Relaxed point defects in ZnSn3O7 (P63)

Each is one defect in a periodic cell, named by the atoms that it adds and removes. Nearby atoms may have rearranged, and its site needn't be the most stable one. Unless it was free, the lattice is the bulk crystal's, which may come from another functional.

Zn in place of one Sn atom (O42Sn17Zn7, charge -1, atomic moments summing to 0.9 μB), loosely relaxed in r2SCAN:
66
Lattice="7.9489 0 -4.7888 -3.9745 6.884 -4.7888 3.9745 6.884 4.7888" pbc="T T T"
Zn 4.146 6.957 -8.609
O 4.462 5.264 -7.42
O 2.324 7.264 -7.448
O 5.129 8.132 -7.347
Sn 6.129 4.871 -6.292
Sn 1.126 6.078 -6.269
Sn 4.677 9.751 -6.274
Zn 3.959 6.907 -6.228
O -2.3 6.506 -5.071
O 7.461 1.625 -5.035
O 2.821 5.649 -5.035
O 5.629 6.495 -4.995
O 0.654 7.555 -4.976
O 3.48 8.531 -4.999
O 6.794 12.551 -5.022
O 5.101 3.667 -4.949
O 6.208 9.485 -4.913
Sn 5.821 2.029 -3.888
Sn 3.286 4.015 -3.896
Zn -1.095 7.684 -3.931
Sn 6.812 7.73 -3.88
Sn 1.799 8.899 -3.901
Sn 7.253 10.927 -3.864
Zn 3.975 6.9 -3.831
O 3.974 2.293 -2.961
O -0.041 9.132 -2.968
O 7.953 9.189 -2.937
O 1.743 4.306 -2.571
O 4.461 5.255 -2.631
O 2.321 7.274 -2.631
O 5.142 8.125 -2.619
O 3.348 13.105 -2.581
O -1.106 3.213 -2.541
O 6.82 3.225 -2.545
O 9.683 4.318 -2.542
O -0.639 6.22 -2.548
O 7.321 6.245 -2.54
O 2.825 10.093 -2.54
O 5.707 11.206 -2.541
Sn 0.712 2.869 -1.486
Sn 6.107 4.84 -1.486
Sn 9.089 6.048 -1.479
Sn 1.104 6.064 -1.52
Sn 4.659 9.762 -1.495
Sn 2.133 11.738 -1.484
Zn 3.954 6.878 -1.432
O 3.973 11.472 -0.559
O 0.008 4.583 -0.542
O 7.945 4.588 -0.549
O 2.225 2.573 -0.182
O 5.073 3.668 -0.151
O 2.785 5.642 -0.245
O 5.622 6.492 -0.243
O 8.567 7.536 -0.164
O 3.483 8.51 -0.237
O 6.205 9.46 -0.164
O 0.635 7.54 -0.141
O 1.108 10.548 -0.146
Sn 3.226 3.969 0.873
Sn 6.8 7.716 0.902
Sn 1.842 8.93 0.916
Zn 3.958 6.842 0.961
O 4.444 5.219 2.146
O 5.122 8.111 2.133
O 2.325 7.272 2.167
Zn 3.979 6.871 3.367

Sn in place of one O atom (O41Sn19Zn6, charge +2), loosely relaxed in r2SCAN:
66
Lattice="7.9489 0 -4.7888 -3.9745 6.884 -4.7888 3.9745 6.884 4.7888" pbc="T T T"
Zn 4.016 6.859 -8.662
O 2.367 7.27 -7.484
O 4.524 5.359 -7.408
Sn 1.133 6.016 -6.36
Sn 4.462 9.751 -6.395
Sn 6.131 4.822 -6.22
Zn 3.865 6.901 -6.211
O 2.798 5.639 -5.055
O 5.715 6.689 -5.12
O 0.678 7.567 -5.082
O 7.515 1.61 -4.966
O 5.058 3.682 -4.957
O 3.43 8.473 -4.98
O 6.752 12.496 -5.01
O 6.31 9.39 -4.85
Sn -1.211 7.655 -4.443
Sn 5.766 2.024 -3.935
Sn 3.253 4.004 -3.901
Sn 1.815 8.907 -3.872
Zn 3.934 6.889 -3.825
Sn 7.298 10.913 -3.839
Sn 6.811 7.75 -3.539
O 3.951 2.286 -2.974
O 8.012 9.223 -2.813
O 0.089 9.337 -2.812
O 4.436 5.296 -2.68
O 6.671 3.253 -2.588
O 1.7 4.298 -2.613
O 9.658 4.336 -2.564
O 2.254 7.266 -2.616
O 5.079 8.147 -2.578
O 2.886 10.074 -2.578
O 5.73 11.167 -2.557
O 3.33 13.124 -2.583
O -1.129 3.231 -2.535
O 7.302 6.153 -2.508
O -0.583 6.243 -2.44
Sn -1.144 8.144 -1.69
Sn 2.086 11.648 -1.609
Sn 0.666 2.872 -1.544
Sn 1.186 5.945 -1.466
Sn 6.017 4.828 -1.445
Sn 9.064 5.982 -1.443
Zn 3.924 6.917 -1.441
Sn 4.637 9.791 -1.434
O 7.877 4.526 -0.551
O 3.923 11.514 -0.579
O 0.006 4.536 -0.5
O 1.497 13.213 -0.454
O 2.267 2.694 -0.299
O 5.599 6.506 -0.264
O 0.427 7.6 -0.267
O 2.791 5.689 -0.248
O 8.558 7.513 -0.183
O 3.44 8.529 -0.227
O 6.191 9.448 -0.171
O 1.09 10.516 -0.156
O 5.023 3.632 -0.133
Sn 3.23 4.056 0.893
Zn 3.977 6.922 0.943
Sn 6.792 7.714 0.885
Sn 1.825 8.947 0.928
O 4.411 5.266 2.075
O 2.228 7.263 2.115
O 5.124 8.115 2.152
Zn 3.846 6.856 3.29

Sn in place of one O atom (O41Sn19Zn6, charge +4), loosely relaxed in r2SCAN:
66
Lattice="7.9489 0 -4.7888 -3.9745 6.884 -4.7888 3.9745 6.884 4.7888" pbc="T T T"
Zn 4.429 6.979 -8.569
O 2.396 7.219 -7.465
O 4.488 5.356 -7.403
Sn 1.255 5.926 -6.327
Sn 6.031 4.817 -6.168
Zn 3.877 6.945 -6.2
Sn 4.525 9.778 -6.203
O -2.238 6.545 -5.186
O 5.653 6.645 -5.067
O 0.737 7.539 -5.102
O 2.846 5.603 -5.028
O 6.768 12.528 -5.006
O 7.561 1.586 -4.912
O 3.454 8.497 -4.947
O 6.247 9.41 -4.936
O 5.047 3.609 -4.828
Sn 5.841 1.957 -3.858
Sn 7.27 10.948 -3.859
Sn 3.228 3.986 -3.836
Zn 3.92 6.86 -3.791
Sn 1.777 8.889 -3.844
Sn 6.768 7.723 -3.598
O 3.884 2.169 -2.869
O 7.947 9.214 -2.88
O 0.009 9.277 -2.867
O 1.658 4.28 -2.563
O 4.404 5.248 -2.624
O 2.231 7.254 -2.611
O 5.065 8.089 -2.551
O 5.692 11.115 -2.589
O -1.221 3.221 -2.485
O 6.755 3.177 -2.499
O 9.639 4.264 -2.519
O -0.682 6.242 -2.453
O 7.295 6.181 -2.467
O 2.822 10.097 -2.548
Sn -1.225 8.084 -1.851
Sn 0.526 2.922 -1.489
Sn 6.018 4.792 -1.457
Sn 1.113 5.964 -1.467
Sn 9.099 5.985 -1.472
Sn 4.597 9.74 -1.469
Sn 2.089 11.683 -1.499
Zn 3.849 6.865 -1.394
Sn 2.988 1.117 -1.157
O 3.957 11.489 -0.603
O -0.074 4.579 -0.466
O 7.869 4.594 -0.495
O 0.379 7.625 -0.307
O 2.179 2.673 -0.231
O 4.966 3.581 -0.17
O 2.72 5.675 -0.195
O 5.538 6.439 -0.238
O 8.626 7.548 -0.221
O 3.461 8.511 -0.161
O 6.2 9.461 -0.19
O 1.087 10.559 -0.123
Sn 6.821 7.693 0.614
Sn 3.225 4.046 0.931
Sn 1.79 8.935 0.924
Zn 3.975 6.92 1.026
O 4.436 5.281 2.144
O 2.273 7.274 2.139
O 7.342 6.407 2.262
O 5.275 8.18 2.262
Zn 3.864 6.837 3.415

Sn in place of one O atom (O41Sn19Zn6, charge +6), loosely relaxed in r2SCAN:
66
Lattice="7.9489 0 -4.7888 -3.9745 6.884 -4.7888 3.9745 6.884 4.7888" pbc="T T T"
Zn 3.855 6.85 -8.708
O 4.436 5.347 -7.49
O 2.366 7.286 -7.441
Sn 1.209 5.972 -6.355
Sn 6.02 4.849 -6.327
Zn 3.943 7.077 -6.249
O 5.596 6.599 -5.182
O 2.843 5.601 -5.13
O 0.654 7.475 -5.079
O 6.801 12.491 -5.083
O -2.365 6.472 -5.032
O 3.436 8.533 -4.987
O 6.288 9.488 -4.969
O 5.094 3.675 -4.944
O 7.538 1.846 -4.734
Sn 4.519 10.061 -4.249
Sn -1.032 7.548 -4.038
Sn 7.461 10.87 -3.967
Sn 5.649 1.981 -3.892
Sn 3.304 4.017 -3.885
Zn 4.004 6.785 -3.883
Sn 6.871 7.682 -3.936
Sn 1.747 8.779 -3.894
Sn 8.286 3.585 -3.643
O -0.086 9.054 -3.012
O 8.013 9.147 -2.958
O 3.904 2.26 -2.902
O 5.131 8.267 -2.786
O 4.468 5.267 -2.657
O 7.376 6.043 -2.708
O 2.322 7.225 -2.686
O 3.02 10.063 -2.738
O 5.652 11.058 -2.747
O -1.128 3.226 -2.564
O 6.693 3.23 -2.573
O 1.725 4.331 -2.6
O -0.66 6.207 -2.553
O 3.397 13.033 -2.582
Sn 0.698 2.83 -1.769
Sn 6.06 4.847 -1.455
Sn 1.152 6.056 -1.526
Sn 9.107 6.071 -1.503
Zn 3.939 6.877 -1.499
Sn 2.226 11.655 -1.548
Sn 4.756 9.667 -1.278
O -0.016 4.549 -0.568
O 4.035 11.429 -0.578
O 7.893 4.721 -0.517
O 2.815 5.581 -0.277
O 5.609 6.529 -0.328
O 3.494 8.455 -0.252
O 5.115 3.568 -0.171
O 0.679 7.476 -0.159
O 8.555 7.502 -0.18
O 1.239 10.476 -0.227
O 6.294 9.407 -0.098
O 1.968 2.637 0.023
Sn 3.409 3.987 0.873
Zn 3.949 6.803 0.893
Sn 6.815 7.628 0.911
Sn 1.872 8.855 0.911
O 1.801 4.398 2.146
O 4.567 5.171 2.106
O 5.148 8.005 2.143
O 2.404 7.288 2.219
Zn 4.035 6.721 3.273

Sn in place of one O atom (O41Sn19Zn6, charge +3, atomic moments summing to 0.8 μB), loosely relaxed in r2SCAN:
66
Lattice="7.9489 0 -4.7888 -3.9745 6.884 -4.7888 3.9745 6.884 4.7888" pbc="T T T"
Zn 4.014 6.879 -8.656
O 2.381 7.267 -7.489
O 4.516 5.357 -7.406
Sn 1.156 5.995 -6.384
Sn 4.478 9.761 -6.408
Sn 6.098 4.819 -6.231
Zn 3.863 6.893 -6.209
O -2.444 6.371 -5.155
O 2.806 5.631 -5.057
O 5.73 6.687 -5.119
O 0.759 7.576 -5.118
O 7.502 1.625 -4.977
O 3.486 8.485 -5.005
O 6.77 12.501 -5.012
O 5.059 3.678 -4.949
O 6.288 9.397 -4.814
Sn -1.09 7.667 -4.477
Sn 5.759 2.018 -3.934
Sn 3.255 3.998 -3.898
Sn 1.867 8.931 -3.891
Zn 3.941 6.873 -3.828
Sn 7.298 10.923 -3.829
Sn 6.809 7.744 -3.483
O 3.947 2.281 -2.962
O -0.017 9.18 -2.971
O 8.021 9.223 -2.812
O 4.437 5.291 -2.672
O 6.691 3.238 -2.583
O -1.136 3.253 -2.552
O 1.698 4.295 -2.607
O 9.662 4.32 -2.559
O -0.622 6.37 -2.555
O 2.267 7.284 -2.642
O 5.065 8.142 -2.571
O 2.866 10.083 -2.555
O 5.72 11.147 -2.562
O 7.313 6.14 -2.497
O 3.319 13.146 -2.536
Sn 0.647 2.872 -1.55
Sn -1.165 8.164 -1.609
Sn 2.092 11.672 -1.57
Sn 1.177 5.974 -1.523
Sn 6.017 4.83 -1.444
Sn 9.076 5.99 -1.429
Zn 3.922 6.907 -1.437
Sn 4.631 9.781 -1.417
O 7.885 4.516 -0.55
O -0.014 4.595 -0.563
O 3.934 11.519 -0.567
O 2.765 5.685 -0.259
O 0.408 7.597 -0.278
O 2.222 2.653 -0.248
O 5.591 6.493 -0.248
O 8.549 7.502 -0.164
O 3.431 8.519 -0.228
O 6.189 9.443 -0.163
O 1.076 10.511 -0.166
O 5.017 3.628 -0.13
Sn 3.224 4.063 0.881
Zn 3.961 6.908 0.948
Sn 6.779 7.71 0.894
Sn 1.831 8.944 0.928
O 4.409 5.238 2.106
O 2.23 7.257 2.115
O 5.111 8.103 2.166
Zn 3.864 6.857 3.3

Sn in place of one O atom (O41Sn19Zn6, charge +5, atomic moments summing to 0.7 μB), loosely relaxed in r2SCAN:
66
Lattice="7.9489 0 -4.7888 -3.9745 6.884 -4.7888 3.9745 6.884 4.7888" pbc="T T T"
Zn 3.927 6.847 -8.679
O 4.447 5.307 -7.477
O 2.361 7.283 -7.431
Sn 6.029 4.839 -6.297
Sn 1.185 6.008 -6.307
Zn 4.016 7.171 -6.295
O 5.601 6.602 -5.156
O 2.851 5.612 -5.141
O -2.34 6.417 -5.1
O 6.803 12.503 -5.063
O 5.089 3.654 -4.951
O 0.55 7.451 -4.997
O 3.411 8.539 -4.975
O 6.266 9.49 -4.957
O 7.531 1.814 -4.785
Sn 4.499 10.068 -4.231
Sn 7.458 10.865 -3.957
Sn 5.648 1.961 -3.901
Sn 3.31 4.011 -3.903
Zn 3.978 6.791 -3.907
Sn -1.159 7.56 -3.9
Sn 6.87 7.694 -3.913
Sn 1.696 8.754 -3.895
Sn 8.344 3.462 -3.641
O -0.089 9.111 -2.983
O 3.909 2.255 -2.91
O 8.013 9.148 -2.944
O 5.115 8.273 -2.777
O 4.469 5.27 -2.677
O 7.362 6.09 -2.677
O 2.319 7.226 -2.675
O 2.996 10.059 -2.738
O 5.64 11.064 -2.742
O -1.124 3.225 -2.568
O 6.699 3.232 -2.611
O 1.735 4.339 -2.618
O 3.414 13.024 -2.612
O -0.631 6.15 -2.5
Sn 0.711 2.84 -1.8
Sn 6.07 4.847 -1.486
Sn 1.168 6.043 -1.503
Sn 9.112 6.057 -1.519
Zn 3.955 6.891 -1.515
Sn 2.226 11.67 -1.544
Sn 4.753 9.684 -1.277
O 4.031 11.425 -0.567
O -0.003 4.52 -0.533
O 7.895 4.709 -0.533
O 2.834 5.598 -0.29
O 5.613 6.522 -0.338
O 3.492 8.464 -0.252
O 5.129 3.565 -0.197
O 0.673 7.474 -0.151
O 8.557 7.492 -0.197
O 1.23 10.461 -0.239
O 6.293 9.406 -0.112
O 1.988 2.683 -0.04
Sn 3.431 4.006 0.855
Zn 3.957 6.813 0.892
Sn 6.819 7.627 0.901
Sn 1.861 8.856 0.912
O 1.806 4.408 2.119
O 4.567 5.189 2.093
O 5.153 8.013 2.117
O 2.408 7.288 2.214
Zn 4.04 6.744 3.288

Sn in place of one Zn atom (O42Sn19Zn5, charge +2), loosely relaxed in r2SCAN:
66
Lattice="7.9489 0 -4.7888 -3.9745 6.884 -4.7888 3.9745 6.884 4.7888" pbc="T T T"
Sn 3.976 6.885 -8.612
O 4.435 5.278 -7.431
O 2.353 7.288 -7.433
O 5.135 8.087 -7.431
Sn 6.141 4.841 -6.272
Sn 1.121 6.029 -6.272
Sn 4.659 9.782 -6.272
Zn 3.971 6.882 -6.063
O 7.432 1.585 -5.007
O 5.046 3.692 -4.978
O 2.779 5.654 -5.025
O -2.343 6.537 -5.006
O 5.635 6.466 -5.028
O 0.672 7.555 -4.981
O 3.505 8.532 -5.028
O 6.204 9.409 -4.981
O 6.833 12.529 -5.007
Sn 5.746 2.122 -3.896
Sn 3.243 4.023 -3.884
Sn -1.037 7.729 -3.896
Sn 6.816 7.681 -3.885
Sn 1.865 8.949 -3.884
Sn 7.212 10.8 -3.896
Zn 3.974 6.885 -3.763
O 3.951 2.309 -2.937
O 0.023 9.191 -2.939
O 7.946 9.151 -2.938
O 6.837 3.218 -2.56
O 1.731 4.336 -2.556
O 4.456 5.244 -2.636
O -0.632 6.235 -2.562
O 7.301 6.214 -2.559
O 2.311 7.287 -2.637
O 5.153 8.122 -2.637
O 2.89 10.1 -2.556
O 5.717 11.197 -2.561
O -1.12 3.198 -2.514
O 9.712 4.316 -2.515
O 3.33 13.137 -2.516
Sn 0.73 2.893 -1.513
Sn 6.1 4.839 -1.481
Sn 1.139 6.066 -1.481
Sn 9.049 6.07 -1.514
Sn 4.683 9.748 -1.481
Sn 2.141 11.689 -1.513
Zn 3.972 6.884 -1.44
O 0.014 4.579 -0.545
O 7.951 4.607 -0.545
O 3.959 11.467 -0.545
O 5.081 3.664 -0.151
O 2.807 5.639 -0.244
O 5.637 6.498 -0.246
O 0.63 7.537 -0.154
O 3.477 8.519 -0.245
O 6.21 9.454 -0.153
O 2.213 2.555 -0.128
O 8.605 7.524 -0.13
O 1.105 10.575 -0.129
Sn 3.268 4.012 0.902
Zn 3.976 6.886 0.885
Sn 6.815 7.71 0.902
Sn 1.838 8.932 0.902
O 4.478 5.249 2.144
O 2.304 7.265 2.143
O 5.137 8.136 2.145
Zn 3.969 6.882 3.188

One Zn vacancy (O84Sn36Zn11, charge -2), loosely relaxed in r2SCAN:
131
Lattice="7.9489 0 -9.5775 -3.9745 6.884 -9.5775 3.9745 6.884 9.5775" pbc="T T T"
Zn 3.975 6.884 -16.448
O 2.812 5.599 -14.662
O 5.668 6.519 -14.662
O 3.444 8.534 -14.661
Zn 3.974 6.884 -13.701
O 4.489 5.266 -12.263
O 2.316 7.248 -12.263
O 5.119 8.138 -12.264
O 6.851 3.258 -12.151
O -0.604 6.207 -12.151
O 5.677 11.188 -12.152
Zn 3.975 6.884 -11.16
Sn 6.108 4.846 -11.071
Sn 1.143 6.056 -11.071
Sn 4.673 9.75 -11.071
O 7.46 1.757 -9.813
O 2.826 5.635 -9.846
O -2.208 6.43 -9.814
O 5.63 6.514 -9.846
O 3.467 8.503 -9.846
O 6.673 12.465 -9.814
O 5.091 3.663 -9.731
O 0.627 7.527 -9.731
O 6.207 9.462 -9.731
Sn 5.838 2.007 -8.664
Sn 3.288 4.005 -8.68
Zn 3.974 6.884 -8.691
Sn -1.181 7.709 -8.665
Sn 6.811 7.729 -8.681
Sn 1.825 8.918 -8.681
Sn 7.267 10.936 -8.665
O 3.979 2.301 -7.736
O 0.004 9.171 -7.736
O 7.941 9.179 -7.735
O 6.17 0.396 -7.425
O 4.47 5.266 -7.438
O 2.326 7.264 -7.439
O 5.128 8.122 -7.439
O -2.741 8.227 -7.426
O 8.496 12.029 -7.425
O 6.835 3.236 -7.336
O 1.754 4.302 -7.333
O -0.615 6.231 -7.336
O 7.321 6.253 -7.332
O 2.849 10.098 -7.333
O 5.704 11.185 -7.337
Sn 0.7 2.867 -6.258
Sn 8.645 2.877 -6.252
Sn -1.831 4.843 -6.252
Sn 6.114 4.845 -6.286
Sn 1.139 6.051 -6.286
Sn 9.091 6.057 -6.257
Sn 4.671 9.757 -6.286
Sn 2.133 11.729 -6.258
Sn 5.11 12.932 -6.252
Zn 3.975 6.884 -6.25
O 0.018 4.591 -5.327
O 7.939 4.604 -5.326
O 3.967 11.457 -5.326
O 2.815 5.647 -5.029
O 5.626 6.497 -5.029
O 3.484 8.507 -5.029
O 4.581 0.646 -4.927
O 2.239 2.579 -4.931
O 5.08 3.678 -4.942
O 0.645 7.529 -4.942
O 8.571 7.533 -4.931
O 6.199 9.444 -4.942
O -1.73 9.478 -4.928
O 1.114 10.54 -4.931
O 9.074 10.528 -4.928
Sn 2.827 0.835 -3.851
Sn 5.812 2.037 -3.896
Sn 3.28 4.013 -3.875
Sn -1.142 7.716 -3.896
Sn 6.808 7.717 -3.875
Sn 1.836 8.921 -3.875
Sn 9.787 8.914 -3.851
Sn -0.69 10.902 -3.851
Sn 7.254 10.899 -3.895
Zn 3.975 6.884 -3.823
O 3.987 2.306 -2.936
O 0.004 9.162 -2.936
O 7.933 9.183 -2.936
O 1.219 1.238 -2.567
O 4.459 5.261 -2.621
O 2.327 7.275 -2.621
O 10.243 7.321 -2.566
O 5.137 8.115 -2.621
O 0.462 12.094 -2.566
O 6.822 3.216 -2.548
O 1.746 4.325 -2.547
O 7.305 6.234 -2.546
O -0.625 6.253 -2.548
O 2.873 10.094 -2.546
O 5.727 11.183 -2.548
Sn 0.695 2.877 -1.487
Sn 6.108 4.837 -1.481
Sn 9.085 6.047 -1.487
Sn 1.135 6.059 -1.481
Sn 4.68 9.755 -1.481
Sn 2.144 11.728 -1.487
Zn 3.975 6.884 -1.392
O -0.001 4.613 -0.553
O 7.928 4.576 -0.553
O 3.996 11.462 -0.553
O 2.252 2.593 -0.166
O 2.806 5.654 -0.212
O 5.624 6.486 -0.212
O 8.552 7.537 -0.166
O 3.494 8.511 -0.212
O 1.12 10.522 -0.166
O 5.081 3.672 -0.142
O 0.64 7.531 -0.142
O 6.203 9.448 -0.142
Sn 3.268 4.008 0.927
Sn 6.819 7.71 0.926
Sn 1.837 8.934 0.926
Zn 3.974 6.884 1.043
O 4.444 5.252 2.198
O 2.327 7.293 2.198
O 5.153 8.106 2.198
O 1.74 4.332 2.261
O 7.302 6.226 2.262
O 2.881 10.095 2.261
Zn 3.975 6.884 3.514
O 2.79 5.665 4.614
O 5.623 6.467 4.614
O 3.512 8.52 4.614
Zn 3.974 6.884 6.052
Zn 3.975 6.884 8.793
